Relaxed structures: Pnma InSbS3(001) on P4/nmm SrTiN2(001)

2 cells of InSbS3(001) on 5 of SrTiN2(001), with [010] along [100]; the film is strained by +4.1% and +1.3% in the plane and −2.7% along its normal. The learned potential PET-MAD placed the film on the substrate, for up to three pairs of terminations. DFT then relaxed up to 6 Å on each side of the interface, with the rest of the substrate held and the rest of the film rigid, and the same atoms of each slab alone.

The interface (12 In, 60 N, 36 S, 12 Sb, 30 Sr and 30 Ti atoms), relaxed in r2SCAN+rVV10:
180
Lattice="3.877 0 0 0 19.3852 0 0 0 56" pbc="T T F"
Sr 0.007 1.942 7.269
Sr 0.007 5.819 7.269
Sr 0.007 9.696 7.269
Sr 0.007 13.573 7.269
Sr 0.007 17.45 7.269
N 1.942 0 7.425
N 1.942 3.877 7.425
N 1.942 7.754 7.425
N 1.942 11.631 7.425
N 1.942 15.508 7.425
Ti 1.94 0.003 9.241
Ti 1.94 3.88 9.241
Ti 1.94 7.757 9.241
Ti 1.94 11.634 9.241
Ti 1.94 15.511 9.241
N 3.875 0.002 9.901
N 1.935 1.941 9.903
N 3.875 3.879 9.901
N 1.935 5.818 9.903
N 3.875 7.756 9.901
N 1.935 9.695 9.903
N 3.875 11.633 9.901
N 1.935 13.572 9.903
N 3.875 15.51 9.901
N 1.935 17.449 9.903
Ti 0 1.94 10.559
Ti 0 5.817 10.559
Ti 0 9.694 10.559
Ti 0 13.571 10.559
Ti 0 17.448 10.559
N 0 1.939 12.387
N 0 5.816 12.387
N 0 9.693 12.387
N 0 13.57 12.387
N 0 17.447 12.387
Sr 1.939 0 12.493
Sr 1.939 3.877 12.493
Sr 1.939 7.754 12.493
Sr 1.939 11.631 12.493
Sr 1.939 15.508 12.493
Sr 0 1.939 14.983
Sr 0 5.816 14.983
Sr 0 9.693 14.983
Sr 0 13.57 14.983
Sr 0 17.447 14.983
N 1.939 0 15.09
N 1.939 3.877 15.09
N 1.939 7.754 15.09
N 1.939 11.631 15.09
N 1.939 15.508 15.09
Ti 1.939 0 16.918
Ti 1.939 3.877 16.918
Ti 1.939 7.754 16.918
Ti 1.939 11.631 16.918
Ti 1.939 15.508 16.918
N 0 0 17.584
N 1.939 1.939 17.584
N 0 3.877 17.584
N 1.939 5.816 17.584
N 0 7.754 17.584
N 1.939 9.693 17.584
N 0 11.631 17.584
N 1.939 13.57 17.584
N 0 15.508 17.584
N 1.939 17.447 17.584
Ti 0 1.939 18.251
Ti 0 5.816 18.251
Ti 0 9.693 18.251
Ti 0 13.57 18.251
Ti 0 17.447 18.251
N 0 1.939 20.079
N 0 5.816 20.079
N 0 9.693 20.079
N 0 13.57 20.079
N 0 17.447 20.079
Sr 1.939 0 20.185
Sr 1.939 3.877 20.185
Sr 1.939 7.754 20.185
Sr 1.939 11.631 20.185
Sr 1.939 15.508 20.185
Sr 0 1.939 22.675
Sr 0 5.816 22.675
Sr 0 9.693 22.675
Sr 0 13.57 22.675
Sr 0 17.447 22.675
N 1.939 0 22.782
N 1.939 3.877 22.782
N 1.939 7.754 22.782
N 1.939 11.631 22.782
N 1.939 15.508 22.782
Ti 1.938 0 24.603
Ti 1.938 3.878 24.609
Ti 1.937 7.75 24.606
Ti 1.937 11.635 24.608
Ti 1.938 15.496 24.608
N 3.875 7.747 25.238
N 1.936 9.694 25.238
N 3.876 15.491 25.221
N 1.938 17.448 25.238
N 3.877 0.006 25.298
N 1.938 1.938 25.298
N 3.876 3.872 25.256
N 1.937 5.806 25.255
N 3.875 11.636 25.282
N 1.937 13.564 25.281
Ti 3.876 5.82 25.927
Ti 3.872 9.678 25.913
Ti 0 17.402 25.911
Ti 3.875 1.961 25.957
Ti 3.875 13.581 25.957
N 0 5.813 27.732
N 3.865 9.68 27.713
N 0 17.392 27.709
Sr 1.94 19.344 27.719
N 3.872 1.975 27.783
N 3.874 13.567 27.773
Sr 1.928 11.606 27.856
Sr 1.938 3.919 27.951
Sr 1.94 7.749 28.016
Sr 1.945 15.523 28.123
S 1.847 9.748 30.524
S 1.831 19.355 30.607
Sb 3.774 1.483 31.346
Sb 3.785 11.186 31.434
S 3.764 6.652 31.542
S 3.762 16.263 31.546
In 1.829 8.037 32.565
In 1.826 17.684 32.584
S 1.831 3.365 32.867
S 1.837 13.004 32.892
S 3.773 0.156 33.466
S 3.785 9.847 33.51
In 3.767 5.174 33.654
In 3.766 14.834 33.655
S 1.829 6.571 34.658
S 1.826 16.235 34.664
Sb 1.831 2.129 35.126
Sb 1.831 11.804 35.169
S 3.771 3.663 35.844
S 3.771 13.355 35.844
S 3.768 8.511 36.932
S 3.768 18.204 36.932
Sb 1.829 6.996 37.701
Sb 1.829 16.689 37.701
S 1.833 1.763 38.108
S 1.833 11.456 38.108
In 3.77 0.335 39.084
In 3.77 10.027 39.084
S 3.772 5.116 39.358
S 3.772 14.809 39.358
S 1.829 8.241 39.908
S 1.829 17.933 39.908
In 1.831 3.312 40.166
In 1.831 13.004 40.166
S 3.769 1.89 41.142
S 3.769 11.582 41.142
Sb 3.767 6.365 41.561
Sb 3.767 16.057 41.561
S 1.828 4.839 42.31
S 1.828 14.531 42.31
S 1.834 9.687 43.431
S 1.834 19.379 43.431
Sb 3.774 1.525 44.168
Sb 3.774 11.217 44.168
S 3.773 6.74 44.591
S 3.773 16.433 44.591
In 1.834 8.149 45.572
In 1.834 17.842 45.572
S 1.834 3.468 45.798
S 1.834 13.16 45.798
S 3.773 0.301 46.364
S 3.773 9.993 46.364
In 3.771 5.351 46.772
In 3.771 15.044 46.772
S 1.833 6.754 47.693
S 1.833 16.446 47.693
Sb 1.837 2.184 47.876
Sb 1.837 11.877 47.876
S 3.773 3.649 48.77
S 3.773 13.342 48.77

The strained slab of Pnma InSbS3(001) alone (12 In, 36 S and 12 Sb atoms), relaxed in r2SCAN+rVV10:
60
Lattice="3.877 0 0 0 19.3852 0 0 0 32" pbc="T T F"
S 1.819 9.69 6.821
S 1.819 19.381 6.822
Sb 3.758 1.44 7.742
Sb 3.758 11.134 7.741
S 3.757 6.582 7.92
S 3.757 16.273 7.92
In 1.819 7.989 8.837
In 1.819 17.68 8.837
S 1.817 3.361 9.266
S 1.818 13.053 9.264
S 3.757 0.146 9.804
S 3.757 9.841 9.803
In 3.757 5.195 10.055
In 3.757 14.886 10.054
S 1.818 6.611 11.025
S 1.818 16.302 11.025
Sb 1.818 2.138 11.473
Sb 1.818 11.832 11.472
S 3.756 3.661 12.21
S 3.756 13.354 12.21
S 3.753 8.51 13.298
S 3.753 18.202 13.298
Sb 1.814 6.995 14.067
Sb 1.814 16.688 14.067
S 1.818 1.762 14.474
S 1.818 11.455 14.474
In 3.755 0.334 15.451
In 3.755 10.026 15.451
S 3.757 5.115 15.725
S 3.757 14.808 15.725
S 1.814 8.24 16.275
S 1.814 17.932 16.275
In 1.817 3.311 16.533
In 1.817 13.003 16.533
S 3.754 1.889 17.509
S 3.754 11.581 17.509
Sb 3.752 6.363 17.927
Sb 3.752 16.056 17.927
S 1.813 4.838 18.677
S 1.813 14.53 18.677
S 1.819 9.685 19.797
S 1.819 19.378 19.797
Sb 3.759 1.524 20.535
Sb 3.759 11.216 20.535
S 3.758 6.739 20.958
S 3.758 16.431 20.958
In 1.819 8.148 21.939
In 1.819 17.84 21.939
S 1.819 3.467 22.164
S 1.819 13.159 22.164
S 3.758 0.299 22.731
S 3.758 9.992 22.731
In 3.757 5.35 23.139
In 3.757 15.043 23.139
S 1.818 6.753 24.06
S 1.818 16.445 24.06
Sb 1.822 2.183 24.243
Sb 1.822 11.875 24.243
S 3.758 3.648 25.136
S 3.758 13.341 25.136
